Relaxed point defects in TiV2O7 (Pa-3)

Each is one defect in a periodic cell, named by the atoms that it adds and removes. Nearby atoms may have rearranged, and its site needn't be the most stable one. Unless it was free, the lattice is the bulk crystal's, which may come from another functional.

Mn in place of one V atom (MnO112Ti16V31, atomic moments summing to 1.9 μB), relaxed in r2SCAN:
160
Lattice="8.567 -8.567 -8.567 8.567 8.567 -8.567 8.567 -8.567 8.567" pbc="T T T"
O 17.692 -2.64 -13.711
O 17.132 -0.005 -12.851
O 12.85 -4.283 -12.839
Ti 17.132 -4.283 -12.848
Ti 12.854 -0.001 -12.847
O 15.489 -3.423 -12.285
O 14.498 0.87 -12.298
O 13.404 -1.643 -11.978
V 13.87 -3.263 -11.812
O 18 -3.731 -11.207
O 11.988 0.556 -11.207
O 13.708 -3.731 -10.192
O 16.272 0.554 -10.211
V 11.827 -7.543 -9.587
V 9.587 -3.262 -9.584
V 18.155 -3.262 -9.588
V 11.828 1.027 -9.589
V 9.589 5.307 -9.587
O 12.29 -5.924 -9.415
O 20.867 -5.926 -9.431
O 17.687 -1.643 -9.43
O 12.297 2.646 -9.431
O 10.209 -7.705 -9.121
O 18.778 -7.703 -9.12
O 11.201 -3.425 -9.097
O 19.773 -3.42 -9.117
O 10.209 0.868 -9.12
O 11.209 5.151 -9.119
O 21.419 -8.565 -8.563
O 17.129 -4.285 -8.571
Ti 8.566 0.002 -8.567
O 12.85 0.005 -8.569
O 8.569 4.285 -8.564
Ti 12.848 -4.284 -8.542
O 14.488 -5.153 -8.002
O 15.492 -0.864 -8.017
O 8.013 -6.925 -7.705
O 16.58 -6.926 -7.705
O 13.403 -2.635 -7.695
O 8.013 1.644 -7.702
V 13.871 -9.584 -7.545
V 22.441 -9.587 -7.543
V 7.546 -5.307 -7.542
V 16.112 -5.308 -7.546
V 13.872 -1.016 -7.546
V 7.545 3.264 -7.545
O 9.43 -9.119 -6.924
O 18 -9.12 -6.924
O 11.98 -4.825 -6.893
O 20.554 -4.835 -6.92
O 9.429 -0.552 -6.926
O 11.988 3.734 -6.92
O 13.707 -9.098 -5.929
O 22.284 -9.12 -5.923
O 7.719 -4.843 -5.923
O 16.281 -4.842 -5.931
O 13.718 -0.538 -5.931
O 7.701 3.734 -5.925
V 9.591 -9.588 -5.306
V 18.16 -9.59 -5.305
Mn 11.815 -5.321 -5.314
V 20.396 -5.304 -5.3
V 9.588 -1.022 -5.308
V 11.83 3.263 -5.301
O 12.307 -6.895 -5.159
O 9.133 -2.648 -5.152
O 17.689 -11.208 -5.146
O 20.868 -6.923 -5.143
O 17.68 -2.638 -5.143
O 12.3 1.645 -5.141
O 11.21 -9.415 -4.841
O 19.778 -9.432 -4.835
O 10.238 -5.163 -4.827
O 18.779 -5.143 -4.83
O 11.203 -0.854 -4.841
O 10.211 3.421 -4.833
O 12.85 -12.842 -4.281
Ti 17.136 -12.85 -4.28
Ti 12.853 -8.555 -4.279
O 17.136 -8.57 -4.283
O 4.292 -4.283 -4.281
Ti 8.581 -4.28 -4.282
O 12.816 -4.314 -4.315
Ti 17.126 -4.282 -4.28
Ti 4.284 0.001 -4.284
O 8.563 -0.006 -4.285
Ti 12.854 -0.007 -4.282
O 15.49 -11.981 -3.729
O 14.497 -7.696 -3.732
O 15.464 -3.455 -3.746
O 6.94 -3.422 -3.73
O 5.928 0.864 -3.732
O 14.495 0.86 -3.727
O 13.388 -1.669 -3.454
O 13.402 -10.195 -3.42
O 8.035 -5.929 -3.425
O 16.593 -5.931 -3.415
O 4.844 -1.644 -3.422
O 8.016 2.639 -3.419
V 13.871 -11.819 -3.261
V 7.55 -7.546 -3.263
V 16.117 -7.546 -3.261
V 5.316 -3.262 -3.262
V 13.834 -3.298 -3.298
V 7.546 1.02 -3.262
O 18.002 -12.297 -2.636
O 11.982 -8 -2.647
O 9.441 -3.731 -2.637
O 17.993 -3.727 -2.639
O 11.992 0.545 -2.636
O 3.424 0.559 -2.64
O 13.679 -3.746 -1.669
O 13.713 -12.292 -1.643
O 16.268 -8.018 -1.643
O 5.153 -3.728 -1.643
O 7.703 0.55 -1.644
O 16.269 0.552 -1.642
V 11.826 -7.545 -1.021
V 9.588 -3.261 -1.017
V 11.831 1.021 -1.02
O 17.687 -10.209 -0.861
O 12.291 -5.929 -0.852
O 9.116 -1.643 -0.865
O 17.686 -1.642 -0.864
O 10.208 -7.703 -0.553
O 11.202 -3.413 -0.538
Ti 12.849 -12.851 0.002
O 17.127 -12.85 -0.001
Ti 8.566 -8.568 0.002
O 12.849 -8.571 -0.006
Ti 4.284 -4.28 0.002
O 8.563 -4.284 0.001
Ti 12.852 -4.279 -0.006
O 4.283 -0.001 -0.004
Ti 8.568 0 0
O 14.496 -5.143 0.546
O 14.493 -13.712 0.561
O 15.49 -9.431 0.552
O 5.926 -5.146 0.555
O 6.923 -0.863 0.555
O 15.492 -0.865 0.554
O 13.403 -11.208 0.865
O 8.013 -6.924 0.865
O 4.836 -2.637 0.87
O 13.408 -2.639 0.86
V 13.871 -9.588 1.02
V 7.544 -5.305 1.025
O 9.432 -9.119 1.645
O 11.993 -4.83 1.647
O 13.713 -9.117 2.638
O 7.703 -4.835 2.644
V 9.588 -9.588 3.264
V 11.832 -5.301 3.265
O 12.3 -6.922 3.42
O 11.208 -9.432 3.734
O 10.212 -5.146 3.734
O 8.569 -8.564 4.285
O 8.013 -5.924 5.151
V 7.546 -7.544 5.307
Ti 8.566 -8.568 8.566

Mn in place of one V atom (MnO112Ti16V31, charge +1, atomic moments summing to 0.9 μB), relaxed in r2SCAN:
160
Lattice="8.567 -8.567 -8.567 8.567 8.567 -8.567 8.567 -8.567 8.567" pbc="T T T"
O 17.728 -2.641 -13.691
O 17.127 0.003 -12.853
O 12.859 -4.266 -12.846
Ti 12.849 0.012 -12.846
O 15.497 -3.412 -12.318
O 14.496 0.875 -12.292
O 13.419 -1.644 -11.977
V 13.891 -3.254 -11.839
O 17.994 -3.748 -11.198
O 11.989 0.55 -11.201
O 13.758 -3.742 -10.194
O 16.273 0.554 -10.214
V 11.831 -7.539 -9.574
V 20.401 -7.542 -9.581
V 9.603 -3.261 -9.588
V 18.146 -3.275 -9.579
V 11.829 1.019 -9.579
V 9.601 5.297 -9.586
O 20.891 -5.928 -9.424
O 17.682 -1.653 -9.43
O 12.302 2.639 -9.418
O 12.268 -5.916 -9.319
O 10.215 -7.736 -9.128
O 18.778 -7.688 -9.12
O 11.223 -3.413 -9.098
O 19.765 -3.438 -9.104
O 10.208 0.865 -9.114
O 11.222 5.155 -9.121
O 17.098 -4.288 -8.569
Ti 12.904 -4.244 -8.621
O 12.845 -0.013 -8.562
Ti 17.133 -0.006 -8.569
O 8.589 4.263 -8.57
O 21.408 -8.562 -8.545
O 15.486 -0.875 -8.026
O 14.455 -5.157 -7.944
O 8.013 -6.925 -7.727
O 16.566 -6.926 -7.704
O 13.393 -2.652 -7.653
O 8.009 1.635 -7.697
V 22.437 -9.586 -7.535
V 7.567 -5.306 -7.544
V 16.097 -5.311 -7.53
V 13.873 -1.024 -7.535
V 7.553 3.259 -7.546
O 9.416 -9.128 -6.921
O 18.004 -9.113 -6.925
O 20.552 -4.835 -6.916
O 9.42 -0.577 -6.926
O 11.994 3.739 -6.915
O 11.9 -4.761 -6.818
O 13.714 -9.088 -5.93
O 22.288 -9.127 -5.913
O 7.8 -4.863 -5.918
O 16.289 -4.848 -5.916
O 13.739 -0.526 -5.927
O 7.72 3.742 -5.932
V 9.594 -9.581 -5.301
V 18.159 -9.581 -5.306
O 12.315 -6.872 -5.267
Mn 11.815 -5.314 -5.301
V 20.4 -5.3 -5.299
V 9.603 -1.048 -5.312
V 11.848 3.267 -5.295
O 9.207 -2.698 -5.156
O 17.687 -11.2 -5.147
O 20.879 -6.916 -5.143
O 17.688 -2.632 -5.132
O 12.326 1.654 -5.138
O 11.215 -0.836 -4.857
O 11.215 -9.374 -4.85
O 19.779 -9.423 -4.831
O 18.783 -5.153 -4.829
O 10.228 3.409 -4.829
O 10.332 -5.237 -4.672
O 12.863 -12.832 -4.272
Ti 17.136 -12.842 -4.281
Ti 12.877 -8.585 -4.263
O 17.133 -8.557 -4.289
O 12.86 -4.383 -4.331
O 4.278 -4.261 -4.272
Ti 17.15 -4.281 -4.277
O 8.558 -0.055 -4.287
Ti 12.861 0.005 -4.275
Ti 8.592 4.273 -4.287
Ti 8.49 -4.227 -4.243
O 6.926 -3.361 -3.751
O 15.491 -11.963 -3.722
O 14.492 -7.667 -3.743
O 15.474 -3.438 -3.744
O 5.938 0.86 -3.746
O 14.497 0.857 -3.718
O 13.38 -1.686 -3.463
O 13.399 -10.179 -3.398
O 8.026 -5.91 -3.418
O 16.6 -5.921 -3.4
O 4.799 -1.628 -3.395
O 8.036 2.621 -3.443
V 7.549 -7.535 -3.262
V 16.115 -7.535 -3.263
V 13.855 -3.3 -3.293
V 5.282 -3.234 -3.253
V 7.558 1.004 -3.275
V 13.878 -11.815 -3.249
O 11.975 -7.932 -2.697
O 18.016 -12.29 -2.642
O 9.446 -3.728 -2.641
O 18.008 -3.732 -2.64
O 12.002 0.541 -2.63
O 3.447 0.634 -2.642
O 13.686 -3.753 -1.677
O 7.707 0.546 -1.653
O 13.726 -12.292 -1.636
O 16.267 -8.019 -1.647
O 5.152 -3.719 -1.648
O 16.275 0.547 -1.647
V 11.824 -7.537 -1.048
V 9.597 -3.259 -1.016
O 17.686 -10.214 -0.865
O 17.679 -1.658 -0.862
O 9.124 -1.641 -0.86
O 12.284 -5.925 -0.837
O 10.211 -7.715 -0.573
O 11.213 -3.406 -0.546
O 12.848 -8.584 -0.056
O 17.142 -12.858 -0.016
Ti 12.853 -12.849 0.011
Ti 17.128 -8.571 -0.003
Ti 4.287 -4.288 0.015
O 8.578 -4.286 0.005
Ti 12.855 -4.279 0.01
O 4.287 -0.024 -0.02
Ti 8.571 0.003 -0.003
Ti 17.127 -0.017 -0.005
O 15.479 -9.433 0.545
O 5.937 -5.144 0.548
O 14.501 -5.135 0.547
O 14.507 -13.686 0.598
O 6.927 -0.867 0.55
O 15.485 -0.866 0.551
O 13.391 -11.201 0.87
O 8.017 -6.928 0.866
O 4.848 -2.644 0.881
O 13.406 -2.639 0.858
V 13.858 -9.58 1.008
V 7.554 -5.307 1.025
V 5.31 -1.022 1.022
O 9.433 -9.122 1.641
O 11.979 -4.808 1.648
O 13.689 -9.097 2.626
O 7.708 -4.835 2.646
V 9.587 -9.579 3.264
V 11.828 -5.287 3.262
O 12.301 -6.905 3.402
O 11.201 -9.408 3.749
O 10.214 -5.142 3.74
O 8.568 -8.546 4.275
Ti 12.845 -8.535 4.273
O 8.005 -5.909 5.159
V 7.55 -7.535 5.308

W in place of one V atom (O112Ti16V31W, charge +1), relaxed in r2SCAN:
160
Lattice="8.567 -8.567 -8.567 8.567 8.567 -8.567 8.567 -8.567 8.567" pbc="T T T"
O 17.777 -2.611 -13.636
O 12.802 4.254 -12.799
O 15.53 -3.367 -12.329
O 14.49 0.85 -12.333
O 13.412 -1.659 -12.007
V 13.915 -3.258 -11.871
V 16.094 1.025 -11.834
O 17.967 -3.826 -11.181
O 12.009 0.495 -11.18
O 13.78 -3.761 -10.239
O 16.237 0.482 -10.24
V 11.827 -7.528 -9.568
V 18.122 -3.319 -9.573
V 11.863 1.008 -9.568
O 12.339 2.632 -9.464
O 20.921 -5.983 -9.378
O 12.242 -5.89 -9.394
O 17.686 -1.687 -9.441
O 11.238 -3.339 -9.217
O 10.209 -7.732 -9.129
O 18.756 -7.65 -9.08
O 19.739 -3.51 -9.1
O 10.252 0.856 -9.075
O 11.195 5.106 -9.131
Ti 12.857 -4.219 -8.674
Ti 17.114 -8.538 -8.574
Ti 21.421 -4.306 -8.56
Ti 17.149 -0.021 -8.601
Ti 12.856 4.272 -8.576
O 12.848 -8.524 -8.52
O 8.639 -4.279 -8.509
O 17.052 -4.293 -8.546
Ti 8.585 0.028 -8.513
O 12.896 0.038 -8.503
O 15.52 -0.86 -7.97
O 14.394 -5.149 -7.944
O 8.017 -6.929 -7.75
O 16.493 -6.928 -7.692
O 13.409 -2.623 -7.726
O 8.074 1.666 -7.619
V 7.578 -5.312 -7.536
V 16.03 -5.307 -7.521
V 13.9 -1.016 -7.501
O 11.835 -4.698 -6.958
O 11.992 3.697 -6.951
O 9.38 -9.152 -6.94
O 17.94 -9.083 -6.9
O 20.6 -4.827 -6.894
O 9.463 -0.585 -6.893
O 22.264 -9.106 -5.952
O 7.715 3.862 -5.991
O 13.805 -9.166 -5.916
O 7.739 -4.907 -5.893
O 16.2 -4.834 -5.903
O 13.745 -0.609 -5.861
V 9.605 -9.551 -5.315
V 18.142 -9.569 -5.292
O 12.485 -6.898 -5.259
W 11.843 -5.261 -5.291
V 20.374 -5.317 -5.293
V 9.63 -1.101 -5.29
V 18.112 -1.008 -5.338
V 11.811 3.213 -5.343
O 9.186 -2.738 -5.175
O 17.679 -2.644 -5.222
O 12.255 1.584 -5.206
O 17.63 -11.177 -5.132
O 20.825 -6.938 -5.131
O 19.779 -9.465 -4.862
O 11.24 -9.317 -4.922
O 18.737 -5.163 -4.885
O 10.192 3.389 -4.886
O 11.25 -0.957 -4.811
O 10.184 -5.295 -4.706
O 17.011 -0.014 -4.371
Ti 12.927 -8.655 -4.284
Ti 21.399 -8.577 -4.294
O 8.593 -8.497 -4.311
Ti 17.139 -4.265 -4.311
O 12.86 -4.16 -4.253
O 8.613 -0.094 -4.251
Ti 12.838 0.016 -4.261
O 12.822 4.218 -4.3
O 4.359 4.284 -4.342
Ti 8.587 4.283 -4.313
O 17.205 -8.517 -4.22
Ti 8.462 -4.272 -4.231
O 15.439 -12.029 -3.775
O 6.888 -3.355 -3.784
O 5.952 0.761 -3.788
O 14.539 -7.766 -3.698
O 15.526 -3.313 -3.722
O 14.437 0.954 -3.713
O 7.974 2.606 -3.556
O 13.337 -10.26 -3.405
O 16.538 -5.877 -3.411
O 4.743 -1.659 -3.422
V 13.838 -11.894 -3.28
O 7.939 -5.891 -3.333
V 5.258 -3.251 -3.263
O 13.447 -1.558 -3.263
V 7.561 0.98 -3.31
V 16.078 1.032 -3.292
V 16.145 -7.515 -3.221
V 13.943 -3.163 -3.178
O 12.008 -7.936 -2.736
O 18.041 -3.708 -2.699
O 11.908 0.584 -2.658
O 17.914 -12.264 -2.622
O 9.409 -3.698 -2.642
O 3.467 0.597 -2.62
O 13.703 -12.377 -1.674
O 16.272 0.52 -1.689
O 7.717 0.601 -1.666
O 16.313 -7.946 -1.59
O 5.162 -3.706 -1.645
O 13.813 -3.736 -1.604
V 11.831 -7.525 -1.099
V 18.155 -3.281 -1.063
V 18.147 -11.798 -1.015
V 9.623 -3.221 -1.029
V 11.804 0.998 -1.016
O 12.266 -5.898 -0.907
O 17.687 -1.664 -0.882
O 9.161 -1.601 -0.862
O 17.647 -10.194 -0.831
O 10.213 -7.737 -0.649
O 11.257 -3.384 -0.603
O 12.867 -8.54 -0.089
O 17.085 -4.315 -0.106
Ti 12.855 -4.301 0.014
O 8.619 -4.237 0.014
O 12.791 -0.102 -0.042
Ti 17.113 -0.026 -0.037
O 5.961 -5.102 0.541
O 6.909 -0.901 0.474
O 15.461 -0.862 0.512
O 14.534 -13.672 0.568
O 15.484 -9.367 0.605
O 14.471 -5.224 0.56
O 13.406 -11.185 0.763
O 8.043 -6.904 0.773
O 4.794 -2.631 0.848
O 13.433 -2.688 0.904
V 13.845 -9.563 0.979
V 7.585 -5.29 0.992
V 16.108 -5.294 1
V 5.312 -1.03 1.008
V 13.853 -1.049 1.009
O 9.479 -9.087 1.608
O 11.942 -4.842 1.619
O 13.585 -9.146 2.599
O 7.759 -4.877 2.626
V 11.841 -5.285 3.251
O 12.29 -6.908 3.42
O 11.124 -9.38 3.798
O 10.25 -5.085 3.78
Ti 12.811 -8.557 4.272
Ti 8.564 -4.281 4.274
O 8.042 -5.934 5.138

Sn in place of one V atom (O56SnTi8V15, charge -1), loosely relaxed in r2SCAN:
80
Lattice="8.567 8.567 0 8.567 0 -8.567 0 8.567 -8.567" pbc="T T T"
Ti 8.616 8.621 -17.082
O 11.746 12.449 -15.758
O 9.384 8.108 -15.37
O 12.432 9.921 -13.98
Sn 11.708 11.702 -13.985
V 9.581 7.612 -13.757
O 8.93 6.059 -13.571
O 11.226 7.546 -13.373
O 9.925 11.735 -13.268
Ti 8.524 12.813 -12.829
O 12.836 12.799 -12.83
O 8.739 8.773 -12.7
O 5.983 9.332 -12.402
O 15.46 13.532 -12.215
O 13.473 15.446 -12.198
V 13.826 13.82 -11.869
V 7.515 9.653 -11.767
O 7.749 11.332 -11.839
O 11.871 9.256 -11.347
O 9.352 4.742 -11.163
O 9.392 13.493 -11.194
O 3.585 8.924 -11.067
O 7.587 9.145 -10.151
O 13.546 13.513 -10.226
V 11.774 9.599 -9.696
V 9.656 5.372 -9.625
O 3.763 11.216 -9.566
O 9.148 6.988 -9.55
V 3.383 9.572 -9.514
V 9.5 13.831 -9.544
O 11.331 5.298 -9.375
O 12.352 11.169 -9.429
O 9.107 15.457 -9.253
O 10.16 9.49 -9.166
O 1.764 9.372 -9.034
O 11.081 13.54 -9.001
O 12.782 8.467 -8.787
O 8.378 12.769 -8.675
Ti 12.813 4.305 -8.603
Ti 8.564 8.563 -8.569
Ti 12.847 12.84 -8.582
O 8.765 4.437 -8.411
O 4.43 8.721 -8.351
O 6.055 3.558 -8.205
O 6.985 7.578 -7.991
O 15.457 7.887 -8.006
O 5.801 11.894 -7.887
O 8.111 1.767 -7.754
O 13.497 5.946 -7.752
O 4.741 5.968 -7.76
V 7.611 3.38 -7.56
V 13.823 7.598 -7.644
O 7.957 10.157 -7.65
V 5.374 7.508 -7.467
V 7.45 11.779 -7.546
O 9.478 7.966 -6.969
O 3.646 3.629 -6.877
O 13.502 8.147 -6.071
O 7.72 12.355 -5.977
O 7.554 3.771 -5.918
O 5.316 7.762 -5.791
V 9.574 7.455 -5.346
V 3.331 3.337 -5.236
O 9.253 5.801 -5.239
O 3.65 1.707 -4.896
O 1.694 3.652 -4.928
O 11.138 7.745 -4.764
O 8.427 8.365 -4.357
Ti 4.299 8.529 -4.32
Ti 12.833 8.55 -4.288
Ti 8.55 12.848 -4.299
O 4.334 4.364 -4.24
O 6.955 5.363 -3.791
O 5.924 9.411 -3.628
O 8.137 11.077 -3.605
V 7.576 9.505 -3.299
V 5.374 5.38 -3.194
O 4.787 6.965 -3.201
O 7.872 9.119 -1.671
O 5.352 4.773 -1.62

Sn in place of one V atom (O56SnTi8V15, charge +1), loosely relaxed in r2SCAN:
80
Lattice="8.567 8.567 0 8.567 0 -8.567 0 8.567 -8.567" pbc="T T T"
Ti 12.86 12.754 -16.968
O 9.237 7.919 -15.456
O 12.233 12.1 -15.257
O 12.617 10.701 -14.841
V 9.589 7.692 -13.823
O 11.27 8.01 -13.567
O 9.189 6.112 -13.385
O 9.889 11.705 -13.386
Sn 11.751 11.326 -13.162
Ti 8.52 12.795 -12.855
Ti 8.604 4.338 -12.789
O 8.67 8.831 -12.846
O 5.925 9.354 -12.447
O 12.798 12.734 -12.357
O 15.48 13.618 -12.262
O 13.433 15.458 -12.152
V 7.473 9.642 -11.806
O 11.925 9.776 -11.771
O 7.77 11.302 -11.794
V 13.9 13.884 -11.687
O 9.546 13.415 -11.272
O 3.51 9.076 -11.166
O 9.341 4.695 -11.019
O 7.626 9.023 -10.226
O 5.274 5.104 -10.005
V 11.786 9.778 -9.912
V 9.647 13.915 -9.657
V 3.314 9.472 -9.525
O 12.196 11.331 -9.498
O 9.032 15.48 -9.457
V 9.548 5.235 -9.434
O 9.255 6.915 -9.386
O 10.208 9.48 -9.434
O 3.829 11.05 -9.233
O 12.8 8.638 -9.057
O 1.694 9.301 -9.059
O 11.268 13.855 -9.101
O 11.127 4.884 -8.909
O 8.675 12.811 -8.685
Ti 8.608 8.562 -8.613
Ti 17.092 8.579 -8.578
Ti 4.279 4.379 -8.487
O 4.319 8.363 -8.545
O 8.405 4.406 -8.376
O 15.339 7.822 -8.131
O 5.844 3.303 -8.048
O 6.989 7.665 -7.997
O 13.272 6.012 -7.859
O 6.055 12.098 -7.929
V 13.695 7.658 -7.777
O 8.101 10.221 -7.757
O 8.054 1.675 -7.697
V 7.689 11.868 -7.569
V 7.435 3.243 -7.464
O 4.946 5.866 -7.465
V 5.392 7.495 -7.485
O 9.489 8.044 -6.957
O 3.389 3.717 -6.931
O 13.412 8.173 -6.197
O 7.985 12.421 -5.99
O 7.448 3.691 -5.822
O 5.27 8.053 -5.849
V 9.543 7.473 -5.35
V 3.309 3.277 -5.282
O 9.061 5.844 -5.244
O 3.583 1.632 -5.083
O 11.113 7.649 -4.761
O 1.773 3.631 -4.695
O 4.504 4.198 -4.345
O 8.452 8.456 -4.346
Ti 12.801 8.528 -4.321
Ti 4.424 8.297 -4.236
O 5.862 9.416 -3.671
O 6.946 5.279 -3.552
O 8.039 11.142 -3.602
V 7.544 9.562 -3.321
V 5.327 5.204 -3.166
O 4.631 6.845 -3.228
O 7.792 9.195 -1.691
O 5.1 4.63 -1.621

Sn in place of one V atom (O56SnTi8V15, charge +3), loosely relaxed in r2SCAN:
80
Lattice="8.567 8.567 0 8.567 0 -8.567 0 8.567 -8.567" pbc="T T T"
O 11.955 12.134 -15.787
O 9.236 8.119 -15.399
V 9.491 7.659 -13.788
O 9.001 6.064 -13.475
O 11.124 7.923 -13.373
O 10.401 11.724 -13.107
Ti 17.017 12.849 -12.865
O 12.256 13.081 -12.901
O 8.527 8.75 -12.761
O 11.684 11.814 -12.461
Ti 8.494 12.759 -12.542
O 15.243 13.348 -12.428
O 5.879 9.451 -12.277
O 13.47 15.433 -12.088
V 13.661 13.774 -11.901
V 7.452 9.601 -11.7
O 7.883 11.302 -11.671
O 12.072 9.316 -11.276
O 9.522 13.567 -11.263
O 3.393 8.951 -11.208
O 9.179 4.648 -11.078
O 13.517 13.298 -10.299
O 7.579 9.001 -10.137
V 3.303 9.605 -9.657
V 9.723 5.288 -9.616
V 11.859 9.578 -9.593
V 9.605 13.831 -9.555
O 11.385 5.201 -9.413
O 9.149 6.863 -9.418
O 9.222 15.446 -9.283
O 10.205 9.42 -9.233
O 12.454 11.112 -9.157
O 1.711 9.443 -9.028
O 11.158 13.541 -8.997
O 8.47 12.773 -8.771
O 12.759 8.372 -8.691
Ti 8.609 8.528 -8.556
O 4.455 8.744 -8.614
Ti 4.415 12.731 -8.649
Ti 4.304 4.311 -8.479
O 9.126 4.292 -8.139
O 15.453 7.77 -8.12
O 7.875 1.73 -8.032
O 5.93 11.789 -8.03
O 6.174 3.829 -7.855
O 13.482 5.828 -7.765
O 4.784 6.076 -7.845
O 6.998 7.736 -7.82
O 8.164 10.177 -7.666
V 13.862 7.481 -7.623
V 7.584 11.764 -7.607
V 7.697 3.28 -7.507
V 5.316 7.658 -7.539
O 9.626 7.92 -6.981
O 3.635 3.796 -6.785
Sn 10.346 4.106 -6.361
O 7.825 12.398 -6.073
O 13.639 8.018 -6.014
O 4.962 8.101 -5.922
O 8.318 3.352 -5.846
O 9.437 5.601 -5.406
V 9.655 7.399 -5.394
V 3.263 3.252 -5.215
O 3.584 1.589 -5.094
O 1.675 3.617 -4.845
O 11.192 7.629 -4.815
O 8.469 8.235 -4.441
Ti 12.858 8.542 -4.33
O 4.352 4.102 -4.08
Ti 4.309 8.358 -4.141
O 6.968 5.224 -3.997
O 5.933 9.331 -3.789
O 8.12 11.003 -3.706
V 7.591 9.434 -3.415
V 5.393 5.211 -3.257
O 4.713 6.799 -3.313
O 7.873 8.997 -1.803
O 5.513 4.763 -1.671
O 3.792 2.662 -1.162
Ti 8.61 8.545 -0.069

Sn in place of one V atom (O56SnTi8V15, charge +2, atomic moments summing to 0.8 μB), loosely relaxed in r2SCAN:
80
Lattice="8.567 8.567 0 8.567 0 -8.567 0 8.567 -8.567" pbc="T T T"
O 9.253 7.916 -15.509
O 12.232 12.188 -15.18
O 12.435 10.91 -14.75
V 9.65 7.707 -13.89
O 11.33 8.136 -13.671
O 9.9 11.726 -13.451
O 9.322 6.111 -13.438
O 8.708 8.811 -12.893
Ti 8.652 4.386 -12.785
Sn 11.652 11.312 -12.833
O 5.961 9.262 -12.422
O 12.99 12.612 -12.393
O 14.34 9.552 -12.307
O 15.568 13.743 -12.233
O 13.354 15.394 -12.142
O 7.757 11.285 -11.868
V 7.514 9.615 -11.838
O 11.84 9.676 -11.667
V 13.959 13.873 -11.681
O 9.569 13.322 -11.267
O 3.562 9.075 -11.13
O 9.43 4.756 -11.041
O 7.715 9.038 -10.245
O 5.281 5.084 -10.006
V 11.78 9.744 -9.806
V 9.64 13.889 -9.667
V 3.297 9.437 -9.505
O 12.206 11.33 -9.534
O 9.008 15.459 -9.518
V 9.575 5.233 -9.429
O 9.295 6.915 -9.327
O 10.215 9.503 -9.288
O 3.816 11.019 -9.158
O 1.654 9.292 -9.128
O 11.257 13.852 -9.107
O 12.817 8.627 -8.969
O 11.138 4.833 -8.867
O 8.661 12.803 -8.67
Ti 8.582 8.555 -8.595
Ti 4.363 12.755 -8.584
Ti 4.27 4.363 -8.492
O 8.377 4.377 -8.463
O 4.244 8.329 -8.469
O 6.951 7.643 -8.065
O 15.355 7.791 -8.097
O 5.822 3.278 -8.038
O 13.296 5.972 -7.903
O 6.024 12.116 -7.897
O 8.047 1.664 -7.734
V 13.716 7.608 -7.739
O 8.048 10.224 -7.731
V 7.43 3.227 -7.506
V 5.383 7.455 -7.483
V 7.678 11.875 -7.545
O 4.937 5.827 -7.449
O 3.331 3.667 -6.975
O 9.43 8.06 -6.915
O 13.416 8.073 -6.146
O 7.986 12.428 -5.969
O 7.492 3.713 -5.868
O 5.354 7.996 -5.834
V 3.309 3.267 -5.317
V 9.496 7.536 -5.304
O 9.054 5.891 -5.179
O 3.697 1.652 -5.072
O 1.779 3.559 -4.686
O 11.062 7.758 -4.717
O 4.509 4.294 -4.472
Ti 8.505 4.247 -4.329
Ti 4.45 8.304 -4.269
O 8.366 8.529 -4.348
Ti 12.813 8.506 -4.313
O 6.944 5.296 -3.585
O 8.014 11.21 -3.543
V 5.32 5.227 -3.256
V 7.469 9.64 -3.326
O 4.65 6.866 -3.227
O 5.076 4.566 -1.722
O 7.681 9.19 -1.708
Ti 8.496 8.557 -0.068

Co in place of one Ti atom (CoO56Ti7V16, charge -1), relaxed in r2SCAN:
80
Lattice="8.567 8.567 0 8.567 0 -8.567 0 8.567 -8.567" pbc="T T T"
O 9.352 8.05 -15.531
O 12.011 12.373 -15.445
V 9.569 7.562 -13.95
V 11.863 11.862 -13.84
O 9.133 5.924 -13.735
O 12.369 10.255 -13.692
O 11.2 7.781 -13.489
O 10.256 12.009 -13.333
O 8.546 8.574 -12.897
O 12.886 12.882 -12.817
O 5.923 9.453 -12.298
O 15.517 13.749 -12.284
O 8.028 11.211 -11.967
O 13.42 15.514 -11.959
V 7.554 9.588 -11.852
V 13.903 13.9 -11.803
O 9.455 4.842 -11.218
O 3.41 9.136 -11.211
O 11.967 9.104 -11.212
O 9.352 13.485 -11.201
O 7.743 9.092 -10.242
O 13.751 13.421 -10.188
V 9.59 5.287 -9.586
V 3.188 9.566 -9.573
V 11.849 9.585 -9.591
V 9.572 13.945 -9.571
O 12.294 11.217 -9.459
O 9.097 6.898 -9.396
O 9.077 15.522 -9.351
O 3.646 11.197 -9.347
O 11.213 5.171 -9.111
O 1.605 9.342 -9.095
O 10.24 9.398 -9.096
O 11.211 13.735 -9.136
O 8.573 4.248 -8.591
Ti 4.285 4.284 -8.57
O 4.238 8.54 -8.561
Ti 8.568 8.567 -8.57
O 12.896 8.594 -8.576
O 8.564 12.886 -8.549
O 5.925 3.4 -8.003
O 6.896 7.738 -8.045
O 15.529 7.793 -8.046
O 5.924 11.965 -8.03
O 8.058 1.613 -7.789
O 13.489 5.937 -7.792
O 4.842 5.917 -7.681
O 8.039 10.236 -7.744
V 7.565 3.19 -7.569
V 13.947 7.568 -7.566
V 7.546 11.847 -7.554
V 5.287 7.55 -7.548
O 3.386 3.713 -6.953
O 9.393 8.042 -6.899
O 7.784 3.65 -5.938
O 5.17 8.029 -5.927
O 13.727 7.999 -5.928
O 7.681 12.292 -5.923
V 3.233 3.233 -5.338
V 9.582 7.547 -5.288
O 3.715 1.618 -5.182
O 9.108 5.924 -5.172
O 1.619 3.386 -4.856
O 11.213 7.682 -4.842
Ti 4.284 0 -4.286
O 4.251 4.249 -4.323
Ti 0.001 4.284 -4.286
Ti 8.568 4.284 -4.287
Ti 4.284 8.566 -4.286
O 8.59 8.561 -4.244
O 6.88 5.125 -3.806
O 5.936 9.352 -3.651
O 4.766 6.877 -3.448
O 8.003 11.21 -3.405
V 5.272 5.27 -3.3
V 7.566 9.572 -3.189
O 5.125 4.76 -1.695
O 7.782 9.083 -1.609
Ti 4.284 4.284 -0.002
Co 8.568 8.567 -0.004
